Relaxed structures from a DFT study of these cases:
- a 2-atom Pt cluster on TiN(111), with a full layer of NH in the places of the next N
- a single Pt adatom on TiN(111), with a full layer of NH in the places of the next N
- a 3-atom Pt cluster on TiN(111), with a full layer of NH in the places of the next N
- a 4-atom Pt cluster on TiN(111), with a full layer of NH in the places of the next N
- a 5-atom Pt cluster on TiN(111), with a full layer of NH in the places of the next N
- a 6-atom Pt cluster on TiN(111), with a full layer of NH in the places of the next N

They can include metastable forms and reference structures, such as a clean host or a free molecule. Learned potentials proposed many of the starting structures, and made any amorphous part.

A slab (H12N48O12Pt5Ti48), relaxed in r2SCAN+rVV10 with the first 48 atoms held:
125
Lattice="10.3475 0 0 -5.1737 8.9612 0 0 0 28.9" pbc="T T F"
O 1.725 0 2
O 6.898 0 2
O -0.862 1.494 2
O 4.311 1.494 2
O 1.725 2.987 2
O 6.898 2.987 2
O -0.862 4.481 2
O 4.311 4.481 2
O -3.449 5.974 2
O 1.725 5.974 2
O -0.862 7.468 2
O 4.311 7.468 2
Ti 3.449 0 2.95
Ti 8.623 0 2.95
Ti 0.862 1.494 2.95
Ti 6.036 1.494 2.95
Ti -1.725 2.987 2.95
Ti 3.449 2.987 2.95
Ti 0.862 4.481 2.95
Ti 6.036 4.481 2.95
Ti -1.725 5.974 2.95
Ti 3.449 5.974 2.95
Ti -4.312 7.468 2.95
Ti 0.862 7.468 2.95
N 0 0 4.17
N 5.174 0 4.17
N 2.587 1.494 4.17
N 7.761 1.494 4.17
N 0 2.987 4.17
N 5.174 2.987 4.17
N -2.587 4.481 4.17
N 2.587 4.481 4.17
N 0 5.974 4.17
N 5.174 5.974 4.17
N -2.587 7.468 4.17
N 2.587 7.468 4.17
Ti 1.725 0 5.389
Ti 6.898 0 5.389
Ti -0.862 1.494 5.389
Ti 4.311 1.494 5.389
Ti 1.725 2.987 5.389
Ti 6.898 2.987 5.389
Ti -0.862 4.481 5.389
Ti 4.311 4.481 5.389
Ti -3.449 5.974 5.389
Ti 1.725 5.974 5.389
Ti -0.862 7.468 5.389
Ti 4.311 7.468 5.389
N 3.45 0 6.607
N 8.622 0.001 6.604
N 0.866 1.498 6.605
N 6.037 1.49 6.606
N -1.724 2.985 6.604
N 3.452 2.988 6.605
N 0.861 4.483 6.607
N 6.035 4.479 6.604
N -1.726 5.973 6.607
N 3.448 5.975 6.604
N -4.311 7.469 6.602
N 0.859 7.464 6.608
Ti 0.005 0.008 7.799
Ti 2.597 1.498 7.813
Ti 7.76 1.495 7.823
Ti -0.002 2.99 7.811
Ti 5.179 2.979 7.815
Ti 2.586 4.478 7.808
Ti 7.76 4.47 7.81
Ti -0.009 5.97 7.824
Ti 5.177 5.976 7.798
Ti -2.588 7.468 7.813
Ti 2.581 7.471 7.806
Ti 0 8.955 7.817
N 6.897 0.002 9.047
N 9.482 1.494 9.036
N 1.722 2.984 9.042
N 6.897 2.99 9.048
N 4.308 4.477 9.027
N -3.444 5.977 9.031
N 1.724 5.974 9.038
N 4.315 7.464 9.022
N -3.449 8.958 9.033
N 4.306 1.496 9.051
N -0.858 4.485 9.051
N -0.857 7.469 9.052
Ti 0.847 1.478 10.27
Ti 6.035 1.506 10.301
Ti -1.725 2.998 10.293
Ti 3.431 2.999 10.327
Ti 0.887 4.476 10.322
Ti 6.033 4.49 10.263
Ti -1.724 5.995 10.312
Ti 3.445 5.959 10.296
Ti 0.888 7.475 10.308
Ti 6.023 7.465 10.308
Ti -1.734 8.948 10.306
Ti 3.451 8.958 10.287
N 5.176 0.004 11.349
N 10.344 0 11.307
N 2.577 1.485 11.345
N 7.767 1.496 11.345
N -0.002 2.979 11.345
N 5.173 2.998 11.344
N 2.592 4.48 11.323
N 7.754 4.49 11.341
N 5.173 5.971 11.29
N -2.592 7.469 11.334
N 2.595 7.467 11.317
N 0.007 5.975 11.35
H 0.005 0.03 12.386
H 7.818 1.433 12.361
H 2.507 1.458 12.361
H 0.025 2.903 12.361
H 5.124 3.117 12.357
H 7.688 4.541 12.357
H 5.183 5.904 12.366
H 0.065 5.982 12.367
H 2.798 7.39 12.373
H -2.787 7.472 12.404
H -0.011 8.946 12.365
H 2.675 4.62 12.478
Pt 2.799 4.87 14.271
Pt 5.214 5.665 14.327
Pt 3.48 7.32 14.297
Pt 0.036 0.15 14.409
Pt -3.373 7.428 14.359

A slab (H12N48O12Pt5Ti48), relaxed in r2SCAN+rVV10 with the first 48 atoms held:
125
Lattice="10.3475 0 0 -5.1737 8.9612 0 0 0 28.9" pbc="T T F"
O 1.725 0 2
O 6.898 0 2
O -0.862 1.494 2
O 4.311 1.494 2
O 1.725 2.987 2
O 6.898 2.987 2
O -0.862 4.481 2
O 4.311 4.481 2
O -3.449 5.974 2
O 1.725 5.974 2
O -0.862 7.468 2
O 4.311 7.468 2
Ti 3.449 0 2.95
Ti 8.623 0 2.95
Ti 0.862 1.494 2.95
Ti 6.036 1.494 2.95
Ti -1.725 2.987 2.95
Ti 3.449 2.987 2.95
Ti 0.862 4.481 2.95
Ti 6.036 4.481 2.95
Ti -1.725 5.974 2.95
Ti 3.449 5.974 2.95
Ti -4.312 7.468 2.95
Ti 0.862 7.468 2.95
N 0 0 4.17
N 5.174 0 4.17
N 2.587 1.494 4.17
N 7.761 1.494 4.17
N 0 2.987 4.17
N 5.174 2.987 4.17
N -2.587 4.481 4.17
N 2.587 4.481 4.17
N 0 5.974 4.17
N 5.174 5.974 4.17
N -2.587 7.468 4.17
N 2.587 7.468 4.17
Ti 1.725 0 5.389
Ti 6.898 0 5.389
Ti -0.862 1.494 5.389
Ti 4.311 1.494 5.389
Ti 1.725 2.987 5.389
Ti 6.898 2.987 5.389
Ti -0.862 4.481 5.389
Ti 4.311 4.481 5.389
Ti -3.449 5.974 5.389
Ti 1.725 5.974 5.389
Ti -0.862 7.468 5.389
Ti 4.311 7.468 5.389
N 8.62 0.005 6.605
N 0.864 1.495 6.603
N 6.031 1.493 6.614
N 3.453 2.985 6.609
N 8.618 2.987 6.608
N 0.865 4.479 6.599
N 6.032 4.479 6.61
N -1.728 5.971 6.608
N 3.453 5.979 6.601
N -4.312 7.469 6.607
N 0.864 7.47 6.609
N -1.724 8.956 6.61
Ti -0.004 0.009 7.809
Ti 2.586 1.485 7.814
Ti 7.749 1.489 7.833
Ti 0.002 2.991 7.813
Ti 5.176 2.985 7.835
Ti 2.59 4.492 7.809
Ti 7.749 4.476 7.837
Ti -0.002 5.966 7.809
Ti 5.173 5.976 7.831
Ti -2.587 7.464 7.829
Ti 2.597 7.471 7.819
Ti -0.01 8.957 7.837
N 9.48 1.498 9.032
N 1.732 2.992 9.023
N -0.857 4.48 9.033
N 4.314 4.485 9.044
N -3.449 5.979 9.045
N 1.734 5.963 9.03
N 4.311 7.481 9.048
N 1.743 0.003 9.053
N 6.886 0.015 9.054
N 4.315 1.467 9.076
N 6.877 2.965 9.075
N -0.878 7.475 9.051
Ti 3.423 2.985 10.229
Ti 0.878 7.429 10.226
Ti 6.012 7.479 10.243
Ti 0.85 1.495 10.261
Ti 6.023 1.488 10.343
Ti -1.718 3.006 10.258
Ti 0.853 4.479 10.284
Ti 6.046 4.509 10.28
Ti -1.711 5.955 10.259
Ti 3.447 5.969 10.292
Ti 3.454 8.948 10.271
Ti 3.426 0.022 10.37
N -0.004 0.011 11.342
N 2.529 1.587 11.316
N 0 2.988 11.335
N -2.579 4.506 11.33
N 2.595 4.48 11.343
N 0.015 5.941 11.319
N 2.587 7.47 11.337
N 7.82 1.547 11.424
N 5.176 5.987 11.355
N 0.009 8.794 11.399
N 5.186 3.038 11.453
N -2.58 7.417 11.466
H 5.784 0.118 12.211
H 8.358 1.216 12.232
H 4.535 3.345 12.181
H -3.14 6.965 12.191
H 2.445 1.613 12.343
H 7.753 4.401 12.343
H -0.053 6.087 12.325
H 0.143 0.009 12.353
H 0.006 2.965 12.351
H 2.498 4.469 12.355
H 5.108 5.974 12.37
H 2.538 7.52 12.354
Pt -1.521 8.579 12.911
Pt 6.293 1.981 12.958
Pt 4.649 1.07 14.644
Pt 2.228 0.492 14.73
Pt 7.099 0.832 14.956

A slab (H12N48O12Pt5Ti48, net moment 0.2 μB), relaxed in r2SCAN+rVV10 with the first 48 atoms held:
125
Lattice="10.3475 0 0 -5.1737 8.9612 0 0 0 28.9" pbc="T T F"
O 1.725 0 2
O 6.898 0 2
O -0.862 1.494 2
O 4.311 1.494 2
O 1.725 2.987 2
O 6.898 2.987 2
O -0.862 4.481 2
O 4.311 4.481 2
O -3.449 5.974 2
O 1.725 5.974 2
O -0.862 7.468 2
O 4.311 7.468 2
Ti 3.449 0 2.95
Ti 8.623 0 2.95
Ti 0.862 1.494 2.95
Ti 6.036 1.494 2.95
Ti -1.725 2.987 2.95
Ti 3.449 2.987 2.95
Ti 0.862 4.481 2.95
Ti 6.036 4.481 2.95
Ti -1.725 5.974 2.95
Ti 3.449 5.974 2.95
Ti -4.312 7.468 2.95
Ti 0.862 7.468 2.95
N 0 0 4.17
N 5.174 0 4.17
N 2.587 1.494 4.17
N 7.761 1.494 4.17
N 0 2.987 4.17
N 5.174 2.987 4.17
N -2.587 4.481 4.17
N 2.587 4.481 4.17
N 0 5.974 4.17
N 5.174 5.974 4.17
N -2.587 7.468 4.17
N 2.587 7.468 4.17
Ti 1.725 0 5.389
Ti 6.898 0 5.389
Ti -0.862 1.494 5.389
Ti 4.311 1.494 5.389
Ti 1.725 2.987 5.389
Ti 6.898 2.987 5.389
Ti -0.862 4.481 5.389
Ti 4.311 4.481 5.389
Ti -3.449 5.974 5.389
Ti 1.725 5.974 5.389
Ti -0.862 7.468 5.389
Ti 4.311 7.468 5.389
N 8.623 0.006 6.61
N 0.864 1.495 6.606
N 6.037 1.495 6.614
N 3.454 2.989 6.611
N 8.622 2.984 6.612
N 0.869 4.481 6.605
N 6.035 4.475 6.613
N -1.726 5.968 6.602
N 3.453 5.977 6.602
N 0.865 7.473 6.602
N 6.035 7.463 6.601
N -1.722 8.958 6.606
Ti 2.591 1.495 7.819
Ti 7.761 1.501 7.846
Ti 0.012 2.987 7.818
Ti -2.581 4.474 7.825
Ti 2.601 4.492 7.828
Ti 0.003 5.98 7.799
Ti 5.169 5.977 7.83
Ti -2.593 7.453 7.817
Ti 2.592 7.468 7.81
Ti -5.158 8.958 7.805
Ti 0.007 8.958 7.835
Ti 5.184 2.975 7.853
N -0.859 1.515 9.046
N 1.721 2.987 9.035
N -0.857 4.469 9.039
N 4.306 4.481 9.048
N 1.731 5.987 9.041
N 6.893 5.96 9.039
N -0.863 7.46 9.025
N 4.311 7.473 9.048
N -3.461 8.958 9.032
N 6.895 0.024 9.055
N 4.332 1.491 9.065
N 6.905 2.961 9.099
Ti 3.416 0.004 10.224
Ti 6.023 4.491 10.227
Ti -1.682 6.006 10.222
Ti 0.899 7.451 10.235
Ti 3.472 8.94 10.238
Ti 0.859 1.494 10.294
Ti 3.414 2.983 10.263
Ti 0.87 4.487 10.264
Ti 3.467 5.972 10.319
Ti -4.296 7.459 10.287
Ti 6.037 1.485 10.387
Ti -1.703 3.007 10.351
N 2.554 1.482 11.319
N 0.053 3.003 11.345
N 2.586 4.49 11.346
N 0.009 5.988 11.336
N -2.582 7.452 11.338
N 2.592 7.481 11.346
N -5.162 8.95 11.337
N 7.861 1.481 11.427
N 5.053 2.96 11.449
N -2.589 4.538 11.402
N 5.187 5.96 11.362
N -0.101 8.903 11.425
H -2.577 5.303 12.09
H -0.1 8.121 12.092
H 7.991 0.884 12.253
H 2.718 1.464 12.325
H 5.106 3.578 12.262
H -0.004 5.887 12.35
H -2.531 7.559 12.349
H -0.011 3.01 12.362
H 2.576 4.46 12.362
H 5.266 5.963 12.38
H 2.506 7.536 12.366
H 5.171 8.953 12.353
Pt 5.449 1.297 12.938
Pt 7.673 3.127 12.889
Pt 1.076 8.689 14.653
Pt 7.197 4.604 14.801
Pt 6.669 2.171 14.962

A slab (H12N48O12Pt5Ti48, net moment 1.8 μB), relaxed in r2SCAN+rVV10 with the first 48 atoms held:
125
Lattice="10.3475 0 0 -5.1737 8.9612 0 0 0 28.9" pbc="T T F"
O 1.725 0 2
O 6.898 0 2
O -0.862 1.494 2
O 4.311 1.494 2
O 1.725 2.987 2
O 6.898 2.987 2
O -0.862 4.481 2
O 4.311 4.481 2
O -3.449 5.974 2
O 1.725 5.974 2
O -0.862 7.468 2
O 4.311 7.468 2
Ti 3.449 0 2.95
Ti 8.623 0 2.95
Ti 0.862 1.494 2.95
Ti 6.036 1.494 2.95
Ti -1.725 2.987 2.95
Ti 3.449 2.987 2.95
Ti 0.862 4.481 2.95
Ti 6.036 4.481 2.95
Ti -1.725 5.974 2.95
Ti 3.449 5.974 2.95
Ti -4.312 7.468 2.95
Ti 0.862 7.468 2.95
N 0 0 4.17
N 5.174 0 4.17
N 2.587 1.494 4.17
N 7.761 1.494 4.17
N 0 2.987 4.17
N 5.174 2.987 4.17
N -2.587 4.481 4.17
N 2.587 4.481 4.17
N 0 5.974 4.17
N 5.174 5.974 4.17
N -2.587 7.468 4.17
N 2.587 7.468 4.17
Ti 1.725 0 5.389
Ti 6.898 0 5.389
Ti -0.862 1.494 5.389
Ti 4.311 1.494 5.389
Ti 1.725 2.987 5.389
Ti 6.898 2.987 5.389
Ti -0.862 4.481 5.389
Ti 4.311 4.481 5.389
Ti -3.449 5.974 5.389
Ti 1.725 5.974 5.389
Ti -0.862 7.468 5.389
Ti 4.311 7.468 5.389
N 0.863 1.489 6.603
N 6.035 1.493 6.605
N 3.45 2.994 6.601
N 8.616 2.984 6.607
N 0.859 4.482 6.603
N 6.039 4.487 6.607
N -1.726 5.97 6.611
N 3.452 5.981 6.606
N -4.306 7.471 6.609
N 0.857 7.466 6.608
N -1.721 8.96 6.605
N 3.449 8.96 6.607
Ti 5.177 0.001 7.819
Ti 10.338 -0.001 7.816
Ti 2.592 1.501 7.792
Ti 7.753 1.483 7.831
Ti -0.006 2.984 7.795
Ti 5.179 2.998 7.8
Ti 2.582 4.498 7.808
Ti 7.759 4.474 7.829
Ti 0.001 5.966 7.828
Ti 5.175 5.988 7.813
Ti -2.574 7.474 7.817
Ti 2.575 7.469 7.819
N 1.734 0 9.033
N 4.304 1.478 9.032
N 9.481 1.494 9.042
N 1.72 2.995 9.006
N -0.864 4.484 9.048
N 4.316 4.487 9.029
N -3.449 5.975 9.049
N 1.732 5.972 9.046
N -0.862 7.481 9.048
N 4.32 7.47 9.05
N 6.899 0 9.054
N 6.889 2.975 9.053
Ti 3.443 2.98 10.248
Ti 3.414 0.022 10.334
Ti 0.863 1.496 10.252
Ti 6.027 1.52 10.279
Ti -1.715 2.985 10.291
Ti 6.019 4.445 10.31
Ti 0.86 4.486 10.296
Ti -1.74 5.993 10.331
Ti 3.446 5.963 10.299
Ti 0.878 7.458 10.258
Ti 3.463 8.954 10.314
Ti -4.258 7.453 10.354
N 0.006 0.011 11.338
N 2.546 1.57 11.276
N 0.005 2.982 11.337
N 5.161 2.985 11.32
N 2.588 4.472 11.332
N 7.759 4.467 11.344
N 0.015 5.952 11.329
N 5.165 5.955 11.35
N -2.605 7.445 11.326
N 2.593 7.466 11.349
N 7.748 1.485 11.353
N -0.003 8.886 11.467
H 0.173 0.018 12.35
H 5.685 0.333 12.256
H 2.44 1.73 12.349
H 2.673 4.309 12.347
H -0.004 6.052 12.342
H 7.785 1.54 12.368
H 0.121 2.929 12.352
H 4.925 3.018 12.394
H -2.602 4.514 12.36
H 5.199 5.973 12.369
H 2.579 7.446 12.366
Pt -1.607 8.366 12.842
Pt 2.174 2.018 14.275
Pt 4.306 3.307 14.251
H 5.796 7.592 14.345
Pt -3.309 8.501 14.632
Pt 4.36 0.811 14.754

A slab (H12N48O12Pt5Ti48, net moment 1.6 μB), relaxed in RPBE with the first 48 atoms held:
125
Lattice="10.3475 0 0 -5.1737 8.9612 0 0 0 28.9" pbc="T T F"
O 1.725 0 2
O 6.898 0 2
O -0.862 1.494 2
O 4.311 1.494 2
O 1.725 2.987 2
O 6.898 2.987 2
O -0.862 4.481 2
O 4.311 4.481 2
O -3.449 5.974 2
O 1.725 5.974 2
O -0.862 7.468 2
O 4.311 7.468 2
Ti 3.449 0 2.95
Ti 8.623 0 2.95
Ti 0.862 1.494 2.95
Ti 6.036 1.494 2.95
Ti -1.725 2.987 2.95
Ti 3.449 2.987 2.95
Ti 0.862 4.481 2.95
Ti 6.036 4.481 2.95
Ti -1.725 5.974 2.95
Ti 3.449 5.974 2.95
Ti -4.312 7.468 2.95
Ti 0.862 7.468 2.95
N 0 0 4.17
N 5.174 0 4.17
N 2.587 1.494 4.17
N 7.761 1.494 4.17
N 0 2.987 4.17
N 5.174 2.987 4.17
N -2.587 4.481 4.17
N 2.587 4.481 4.17
N 0 5.974 4.17
N 5.174 5.974 4.17
N -2.587 7.468 4.17
N 2.587 7.468 4.17
Ti 1.725 0 5.389
Ti 6.898 0 5.389
Ti -0.862 1.494 5.389
Ti 4.311 1.494 5.389
Ti 1.725 2.987 5.389
Ti 6.898 2.987 5.389
Ti -0.862 4.481 5.389
Ti 4.311 4.481 5.389
Ti -3.449 5.974 5.389
Ti 1.725 5.974 5.389
Ti -0.862 7.468 5.389
Ti 4.311 7.468 5.389
N 3.449 0 6.64
N 8.625 0.002 6.64
N 0.865 1.493 6.64
N 6.037 1.494 6.638
N -1.724 2.987 6.637
N 3.449 2.986 6.64
N 0.862 4.48 6.636
N 6.034 4.482 6.638
N -1.726 5.974 6.636
N 3.449 5.975 6.639
N -4.312 7.469 6.641
N 0.863 7.469 6.638
Ti 0.005 0.003 7.879
Ti 5.179 0.005 7.872
Ti 2.59 1.489 7.881
Ti 7.761 1.494 7.879
Ti 0.001 2.983 7.869
Ti 5.174 2.987 7.872
Ti 2.587 4.481 7.872
Ti 7.756 4.482 7.865
Ti -0.003 5.974 7.863
Ti 5.168 5.977 7.875
Ti -2.586 7.466 7.876
Ti 2.59 7.473 7.873
N 1.723 0.002 9.127
N 6.898 -0.001 9.12
N 4.308 1.496 9.123
N 9.485 1.492 9.122
N 1.724 2.988 9.117
N 6.899 2.986 9.114
N -0.862 4.484 9.107
N 4.313 4.481 9.119
N -3.447 5.975 9.116
N 1.727 5.973 9.108
N -0.866 7.468 9.113
N 4.312 7.465 9.124
Ti 0.848 1.51 10.396
Ti 6.029 1.487 10.389
Ti -1.723 2.991 10.374
Ti 3.446 3 10.395
Ti 0.869 4.485 10.382
Ti 6.054 4.476 10.37
Ti -1.718 5.967 10.396
Ti 3.452 5.961 10.404
Ti -4.301 7.469 10.394
Ti 0.856 7.46 10.359
Ti -1.738 8.957 10.398
Ti 3.441 8.956 10.392
N 0.003 5.977 11.439
N 10.342 0.001 11.469
N 2.584 1.499 11.467
N 7.755 1.493 11.463
N -0.002 2.991 11.455
N 5.179 2.986 11.464
N -2.586 4.476 11.453
N 2.588 4.485 11.462
N 5.178 5.972 11.463
N -2.586 7.467 11.472
N 2.582 7.463 11.461
N -0.003 8.955 11.461
H 0.014 0.006 12.49
H 2.558 1.535 12.489
H 7.778 1.556 12.484
H 5.199 3.027 12.486
H -0.023 3.14 12.497
H -2.575 4.472 12.505
H 2.486 4.492 12.532
H 5.205 5.939 12.485
H 0.042 6 12.493
H -2.506 7.358 12.514
H 2.518 7.391 12.481
H -0.007 8.888 12.481
Pt -0.22 3.808 14.744
Pt 2.232 4.5 14.718
Pt 0.321 6.192 14.729
Pt 7.701 4.373 14.872
Pt -2.096 6.797 14.862

A slab (H12N48O12Pt5Ti48, net moment 1.3 μB), relaxed in PBEsol with the first 48 atoms held:
125
Lattice="10.3475 0 0 -5.1737 8.9612 0 0 0 28.9" pbc="T T F"
O 1.725 0 2
O 6.898 0 2
O -0.862 1.494 2
O 4.311 1.494 2
O 1.725 2.987 2
O 6.898 2.987 2
O -0.862 4.481 2
O 4.311 4.481 2
O -3.449 5.974 2
O 1.725 5.974 2
O -0.862 7.468 2
O 4.311 7.468 2
Ti 3.449 0 2.95
Ti 8.623 0 2.95
Ti 0.862 1.494 2.95
Ti 6.036 1.494 2.95
Ti -1.725 2.987 2.95
Ti 3.449 2.987 2.95
Ti 0.862 4.481 2.95
Ti 6.036 4.481 2.95
Ti -1.725 5.974 2.95
Ti 3.449 5.974 2.95
Ti -4.312 7.468 2.95
Ti 0.862 7.468 2.95
N 0 0 4.17
N 5.174 0 4.17
N 2.587 1.494 4.17
N 7.761 1.494 4.17
N 0 2.987 4.17
N 5.174 2.987 4.17
N -2.587 4.481 4.17
N 2.587 4.481 4.17
N 0 5.974 4.17
N 5.174 5.974 4.17
N -2.587 7.468 4.17
N 2.587 7.468 4.17
Ti 1.725 0 5.389
Ti 6.898 0 5.389
Ti -0.862 1.494 5.389
Ti 4.311 1.494 5.389
Ti 1.725 2.987 5.389
Ti 6.898 2.987 5.389
Ti -0.862 4.481 5.389
Ti 4.311 4.481 5.389
Ti -3.449 5.974 5.389
Ti 1.725 5.974 5.389
Ti -0.862 7.468 5.389
Ti 4.311 7.468 5.389
N 3.45 0 6.593
N 8.626 0.002 6.592
N 0.866 1.492 6.594
N 6.037 1.495 6.59
N -1.724 2.986 6.59
N 3.448 2.986 6.593
N 0.862 4.479 6.59
N 6.032 4.482 6.591
N -1.726 5.974 6.588
N 3.448 5.976 6.591
N -4.312 7.468 6.593
N 0.864 7.469 6.589
Ti 0.004 0.002 7.796
Ti 5.181 0.006 7.788
Ti 2.593 1.489 7.801
Ti 7.76 1.491 7.8
Ti 0.001 2.982 7.784
Ti 5.172 2.985 7.789
Ti 2.589 4.481 7.787
Ti 7.754 4.482 7.778
Ti -0.002 5.976 7.776
Ti 5.166 5.98 7.793
Ti -2.586 7.467 7.789
Ti 2.59 7.475 7.791
N 1.721 0.005 9.018
N 4.306 1.496 9.019
N 9.484 1.492 9.014
N 1.726 2.988 9.007
N 6.9 2.983 9.002
N -0.86 4.487 8.991
N 4.315 4.48 9.009
N -3.446 5.978 9.001
N 1.729 5.971 8.994
N -0.868 7.469 8.997
N 4.313 7.462 9.019
N 1.724 8.959 9.015
Ti -1.723 2.992 10.239
Ti 6.062 4.475 10.227
Ti 0.855 7.459 10.212
Ti 0.842 1.518 10.264
Ti 6.027 1.484 10.253
Ti 3.444 3.011 10.274
Ti 0.873 4.486 10.252
Ti -1.716 5.965 10.263
Ti 3.451 5.954 10.275
Ti -4.289 7.468 10.266
Ti -1.743 8.953 10.265
Ti 3.438 8.952 10.262
N 0.004 5.979 11.248
N 10.343 0.001 11.304
N 2.583 1.501 11.303
N 7.756 1.497 11.302
N -0.005 2.993 11.278
N 5.183 2.988 11.299
N 2.589 4.486 11.289
N 7.76 4.475 11.264
N 5.186 5.97 11.296
N -2.585 7.467 11.297
N 2.579 7.459 11.3
N -0.006 8.951 11.295
H 0.021 0.006 12.329
H 2.55 1.538 12.329
H 7.808 1.609 12.323
H 5.241 3.044 12.324
H 5.241 5.924 12.321
H 0.054 6.027 12.341
H 2.474 7.339 12.319
H -0.017 8.838 12.318
H -0.049 3.213 12.352
H 2.416 4.491 12.429
H 7.745 4.482 12.367
H -2.452 7.304 12.388
Pt -0.34 3.856 14.24
Pt 2.101 4.473 14.26
Pt 7.632 4.471 14.34
Pt 0.256 6.194 14.274
Pt -2.112 6.854 14.299

A slab (H12N48O12Pt5Ti48), relaxed in RPBE with the first 48 atoms held:
125
Lattice="10.3475 0 0 -5.1737 8.9612 0 0 0 28.9" pbc="T T F"
O 1.725 0 2
O 6.898 0 2
O -0.862 1.494 2
O 4.311 1.494 2
O 1.725 2.987 2
O 6.898 2.987 2
O -0.862 4.481 2
O 4.311 4.481 2
O -3.449 5.974 2
O 1.725 5.974 2
O -0.862 7.468 2
O 4.311 7.468 2
Ti 3.449 0 2.95
Ti 8.623 0 2.95
Ti 0.862 1.494 2.95
Ti 6.036 1.494 2.95
Ti -1.725 2.987 2.95
Ti 3.449 2.987 2.95
Ti 0.862 4.481 2.95
Ti 6.036 4.481 2.95
Ti -1.725 5.974 2.95
Ti 3.449 5.974 2.95
Ti -4.312 7.468 2.95
Ti 0.862 7.468 2.95
N 0 0 4.17
N 5.174 0 4.17
N 2.587 1.494 4.17
N 7.761 1.494 4.17
N 0 2.987 4.17
N 5.174 2.987 4.17
N -2.587 4.481 4.17
N 2.587 4.481 4.17
N 0 5.974 4.17
N 5.174 5.974 4.17
N -2.587 7.468 4.17
N 2.587 7.468 4.17
Ti 1.725 0 5.389
Ti 6.898 0 5.389
Ti -0.862 1.494 5.389
Ti 4.311 1.494 5.389
Ti 1.725 2.987 5.389
Ti 6.898 2.987 5.389
Ti -0.862 4.481 5.389
Ti 4.311 4.481 5.389
Ti -3.449 5.974 5.389
Ti 1.725 5.974 5.389
Ti -0.862 7.468 5.389
Ti 4.311 7.468 5.389
N 8.619 0.004 6.639
N 0.863 1.494 6.636
N 6.031 1.492 6.647
N 3.451 2.986 6.641
N 8.618 2.986 6.641
N 0.863 4.483 6.633
N 6.035 4.474 6.639
N -1.726 5.972 6.642
N 3.452 5.979 6.633
N -4.309 7.466 6.639
N 0.863 7.475 6.647
N -1.722 8.957 6.645
Ti 5.166 0.006 7.912
Ti 10.343 0.006 7.86
Ti 2.582 1.485 7.869
Ti 7.745 1.486 7.894
Ti 0.006 2.992 7.866
Ti 5.172 2.988 7.888
Ti 2.59 4.493 7.868
Ti 7.752 4.477 7.886
Ti 0.001 5.976 7.876
Ti 5.176 5.966 7.88
Ti -2.583 7.465 7.893
Ti 2.6 7.465 7.872
N 1.744 0.003 9.126
N 6.879 0.023 9.141
N 4.308 1.474 9.148
N 9.486 1.491 9.104
N 1.729 2.988 9.098
N 6.872 2.966 9.149
N -0.857 4.477 9.105
N 4.314 4.485 9.116
N -3.446 5.975 9.115
N 1.73 5.976 9.11
N -0.871 7.481 9.14
N 4.321 7.474 9.114
Ti -1.714 2.993 10.348
Ti 3.411 2.98 10.301
Ti 0.878 7.452 10.345
Ti 6.013 7.472 10.327
Ti 8.62 0 10.378
Ti 0.856 1.485 10.361
Ti 0.858 4.483 10.371
Ti 6.059 4.515 10.365
Ti -1.703 5.951 10.351
Ti 3.448 5.968 10.369
Ti 3.437 0.015 10.473
Ti 6.019 1.558 10.494
N 2.539 1.563 11.449
N 0.002 2.987 11.449
N 0.025 5.939 11.44
N 0 0 11.453
N 7.829 1.495 11.457
N -2.569 4.481 11.454
N 2.597 4.485 11.464
N 5.18 5.989 11.472
N 2.595 7.468 11.458
N 5.155 3.059 11.622
N -2.561 7.401 11.59
N 0.002 8.851 11.588
H 4.428 3.578 12.144
H 5.729 0.386 12.341
H -3.222 7.016 12.273
H 7.913 1.489 12.486
H 2.567 1.578 12.474
H -0.005 2.977 12.47
H -2.564 4.464 12.477
H 2.477 4.492 12.479
H 5.106 5.974 12.492
H -0.047 6.067 12.453
H 2.567 7.478 12.479
H -5.119 8.958 12.473
Pt -1.44 8.408 13.122
Pt 5.946 2.326 13.42
Pt 4.568 0.866 15.019
Pt -2.653 8.481 15.342
Pt 6.854 1.602 15.618
